Relaxed structures: R-3m PdCoO2(01-12) on I4/mcm Fe2B(101)

3 cells of PdCoO2(01-12) on 3 of Fe2B(101), with [2-201] along [10-1]; the film is strained by −0.2% and −2.6% in the plane and +1.3% along its normal. The learned potential PET-MAD placed the film on the substrate, for up to three pairs of terminations. DFT then relaxed up to 6 Å on each side of the interface, with the rest of the substrate held and the rest of the film rigid, and the same atoms of each slab alone.

The interface (21 B, 15 Co, 42 Fe, 30 O and 15 Pd atoms), relaxed in r2SCAN+rVV10:
123
Lattice="5.2391 4.028 0 -7.2649 4.028 0 0 0 35.84" pbc="T T F"
Fe -2.423 3.475 6.75
Fe 1.745 3.475 6.75
Fe -1.352 7.503 6.75
B 1.723 1.325 7.02
B -1.374 5.353 7.02
B 2.794 5.353 7.02
Fe -0.361 1.857 7.29
Fe -3.458 5.885 7.29
Fe 0.71 5.885 7.29
Fe -4.529 3.998 8.375
Fe -0.361 3.998 8.375
Fe 3.807 3.998 8.375
B 0.652 0.501 8.645
B -2.445 4.529 8.645
B 1.723 4.529 8.645
Fe -2.467 2.379 8.914
Fe 1.701 2.379 8.914
Fe -1.395 6.407 8.914
Fe -0.398 1.828 9.999
Fe -3.494 5.856 9.999
Fe 0.673 5.856 9.999
B -3.516 3.706 10.269
B 0.652 3.706 10.269
B 4.82 3.706 10.269
Fe -5.6 4.238 10.539
Fe -1.432 4.238 10.539
Fe 2.736 4.238 10.539
Fe -2.503 2.35 11.624
Fe 1.665 2.351 11.624
Fe -1.432 6.378 11.624
B -4.587 2.882 11.893
B -0.419 2.882 11.893
B 3.749 2.882 11.893
Fe -0.437 0.735 12.155
Fe -3.532 4.759 12.158
Fe 0.634 4.76 12.163
Fe -5.638 4.209 13.229
Fe -1.469 4.22 13.242
Fe 2.696 4.228 13.247
B -1.484 2.084 13.495
B 2.678 2.079 13.507
B -0.414 6.08 13.521
Fe -3.576 2.587 13.801
Fe 0.591 2.615 13.789
Fe -2.502 6.632 13.787
Fe -0.505 0.717 14.812
Fe -3.593 4.745 14.827
Fe 0.604 4.742 14.917
B 1.579 1.251 15.085
B -1.528 5.292 15.134
B 2.68 5.294 15.173
Fe -1.515 3.131 15.417
Fe 2.662 3.147 15.422
Fe -0.428 7.144 15.406
Fe 0.531 2.564 16.511
B 0.601 0.466 16.596
Fe -3.562 2.576 16.574
B -2.503 4.561 16.6
Fe -2.5 6.655 16.62
B 1.672 4.406 16.896
Fe -4.643 5.065 16.891
Fe -1.374 1.01 16.988
Fe -0.518 5.037 16.988
O 2.024 4.348 18.317
O -3.887 3.014 18.413
O -4.539 5.719 18.592
Co -3.054 4.644 18.902
Pd 0.827 1.253 18.993
Co -2.466 1.971 18.968
Co 3.506 3.296 18.954
Pd 0.188 3.908 19.075
Pd -0.5 6.647 19.052
O -1.042 0.887 19.542
O -1.691 3.546 19.564
O -2.359 6.256 19.579
O 2.943 3.172 20.843
O -3.639 4.499 20.823
O -2.976 1.811 20.861
Pd 1.1 2.753 21.423
Co -2.215 3.433 21.389
Pd -5.488 4.112 21.413
Co 3.703 4.778 21.394
Pd 0.415 5.445 21.426
Co -2.889 6.118 21.387
O -0.771 2.364 21.958
O -1.453 5.049 21.954
O -2.121 7.736 21.954
O -2.711 3.311 23.211
O 3.205 4.653 23.212
O -3.386 5.995 23.211
Pd 2.023 1.566 23.77
Co -1.273 2.24 23.771
Pd -4.567 2.909 23.77
Co 4.641 3.583 23.771
Pd 1.347 4.251 23.77
Co -1.949 4.925 23.771
O 0.162 1.169 24.331
O -0.513 3.854 24.331
O -1.188 6.539 24.331
O -1.766 2.114 25.589
O 4.149 3.457 25.589
O -2.441 4.8 25.589
Pd 2.29 3.057 26.134
Pd -4.3 4.4 26.134
Pd 1.614 5.743 26.134
Co -0.335 1.044 26.161
Co -1.01 3.73 26.161
Co -1.685 6.415 26.161
O 0.426 2.659 26.7
O -6.164 4.002 26.7
O -0.249 5.345 26.7
O -0.798 0.928 28.011
O -1.473 3.613 28.011
O -2.148 6.298 28.011
Co 0.042 2.562 28.502
Pd -3.383 3.205 28.476
Co -6.548 3.904 28.502
Pd 2.532 4.548 28.476
Co -0.633 5.247 28.502
Pd -4.058 5.891 28.476
O 1.381 1.468 29.082
O 0.706 4.153 29.082
O 0.031 6.839 29.082

The strained slab of R-3m PdCoO2(01-12) alone (15 Co, 30 O and 15 Pd atoms), relaxed in r2SCAN+rVV10:
60
Lattice="5.2391 4.028 0 -7.2649 4.028 0 0 0 24" pbc="T T F"
O -3.927 3.048 6.714
O 1.987 4.391 6.714
O -4.603 5.733 6.714
Pd 0.838 1.304 7.306
Co -2.576 1.957 7.279
Co 3.338 3.3 7.279
Pd 0.163 3.99 7.306
Co -3.251 4.642 7.279
Pd -0.513 6.675 7.306
O -1.068 0.902 7.784
O -1.743 3.588 7.784
O -2.418 6.273 7.784
O -2.975 1.855 9.081
O 2.939 3.197 9.081
O -3.65 4.54 9.081
Pd 1.082 2.797 9.636
Co -2.211 3.47 9.615
Pd -5.508 4.139 9.636
Co 3.703 4.812 9.615
Pd 0.407 5.482 9.636
Co -2.886 6.155 9.615
O -0.775 2.398 10.181
O -1.45 5.084 10.181
O -2.125 7.769 10.181
O -2.708 3.344 11.445
O 3.207 4.686 11.445
O -3.383 6.029 11.445
Pd 2.024 1.6 12.001
Co -1.272 2.273 12.002
Pd -4.565 2.942 12.001
Co 4.643 3.616 12.002
Pd 1.349 4.285 12.001
Co -1.947 4.959 12.002
O 0.164 1.202 12.562
O -0.511 3.888 12.562
O -1.187 6.573 12.562
O -1.764 2.148 13.82
O 4.15 3.49 13.82
O -2.44 4.833 13.82
Co -0.333 1.078 14.392
Pd 2.291 3.091 14.365
Co -1.008 3.763 14.392
Pd -4.298 4.434 14.365
Pd 1.616 5.776 14.365
Co -1.683 6.449 14.392
O 0.427 2.693 14.931
O -6.162 4.035 14.931
O -0.248 5.378 14.931
O -0.796 0.961 16.242
O -1.471 3.647 16.242
O -2.147 6.332 16.242
Co 0.043 2.595 16.733
Pd -3.381 3.239 16.706
Co -6.546 3.938 16.733
Pd 2.533 4.582 16.706
Co -0.632 5.28 16.733
Pd -4.056 5.924 16.706
O 1.383 1.502 17.313
O 0.708 4.187 17.313
O 0.032 6.872 17.313
